Relaxed crystal structures

NaY2RuO6 (P21/c), relaxed in r2SCAN:
{"group": "P2_1/n", "cell": {"a": 5.363, "b": 5.777, "c": 7.833, "beta": 88.38}, "sites": [["Y", "4e", 0.9751, 0.0729, 0.2419], ["Na", "2c", 0, 0.5, 0], ["Ru", "2b", 0.5, 0, 0], ["O", "4e", 0.6618, 0.282, 0.0839], ["O", "4e", 0.2032, 0.1726, 0.9452], ["O", "4e", 0.1386, 0.4319, 0.2719]]}

YRu(BO3)2 (R-3), relaxed in r2SCAN:
{"group": "R-3", "cell": {"a": 4.829, "c": 15.64}, "sites": [["Y", "3a", 0, 0, 0], ["Ru", "3b", 0, 0, 0.5], ["B", "6c", 0, 0, 0.2407], ["O", "18f", 0.2751, 0.9813, 0.2439]]}

La2YRuO6 (P21/c), relaxed in r2SCAN:
{"group": "P2_1/n", "cell": {"a": 5.715, "b": 5.938, "c": 8.153, "beta": 91.49}, "sites": [["La", "4e", 0.9799, 0.0591, 0.251], ["Y", "2c", 0, 0.5, 0], ["Ru", "2b", 0.5, 0, 0], ["O", "4e", 0.686, 0.2897, 0.0566], ["O", "4e", 0.2037, 0.1962, 0.9435], ["O", "4e", 0.1115, 0.4625, 0.262]]}

YGeRuO6 (P-31c), relaxed in r2SCAN:
{"group": "P-31c", "cell": {"a": 5.037, "c": 9.716}, "sites": [["Y", "2b", 0, 0, 0], ["Ge", "2c", "1/3", "2/3", 0.25], ["Ru", "2d", "2/3", "1/3", 0.25], ["O", "12i", 0.3594, 0.9919, 0.1421]]}

YSnRuO6 (P-31c), relaxed in r2SCAN:
{"group": "P-31c", "cell": {"a": 5.249, "c": 9.646}, "sites": [["Y", "2b", 0, 0, 0], ["Sn", "2c", "1/3", "2/3", 0.25], ["Ru", "2d", "2/3", "1/3", 0.25], ["O", "12i", 0.3648, 0.0158, 0.1378]]}

YTiRuO6 (P-31c), relaxed in r2SCAN:
{"group": "P-31c", "cell": {"a": 5.094, "c": 9.739}, "sites": [["Y", "2b", 0, 0, 0], ["Ti", "2c", "1/3", "2/3", 0.25], ["Ru", "2d", "2/3", "1/3", 0.25], ["O", "12i", 0.3607, 0.0015, 0.1404]]}

YRuSiO6 (P-31c), relaxed in r2SCAN:
{"group": "P-31c", "cell": {"a": 4.924, "c": 9.667}, "sites": [["Y", "2b", 0, 0, 0], ["Si", "2c", "1/3", "2/3", 0.25], ["Ru", "2d", "2/3", "1/3", 0.25], ["O", "12i", 0.354, 0.9756, 0.1455]]}

YGeRuO6 (P312), relaxed in r2SCAN:
{"group": "P312", "cell": {"a": 5.037, "c": 4.858}, "sites": [["Y", "1a", 0, 0, 0], ["Ge", "1d", "1/3", "2/3", 0.5], ["Ru", "1f", "2/3", "1/3", 0.5], ["O", "6l", 0.3595, 0.9921, 0.2842]]}

YHfRuO6 (P-31c), relaxed in PBEsol:
{"group": "P-31c", "cell": {"a": 5.228, "c": 9.655}, "sites": [["Y", "2b", 0, 0, 0], ["Hf", "2c", "1/3", "2/3", 0.25], ["Ru", "2d", "2/3", "1/3", 0.25], ["O", "12i", 0.3623, 0.0179, 0.1374]]}

YRu3Te3O18 (R32), relaxed in r2SCAN:
{"group": "R32", "cell": {"a": 8.958, "c": 14.624}, "sites": [["Y", "3a", 0, 0, 0], ["Ru", "9e", 0.3278, 0, 0.5], ["Te", "9e", 0.6704, 0, 0.5], ["O", "18f", 0.8764, 0.1142, 0.0955], ["O", "18f", 0.8766, 0.1267, 0.4257], ["O", "18f", 0.8737, 0.1262, 0.7608]]}
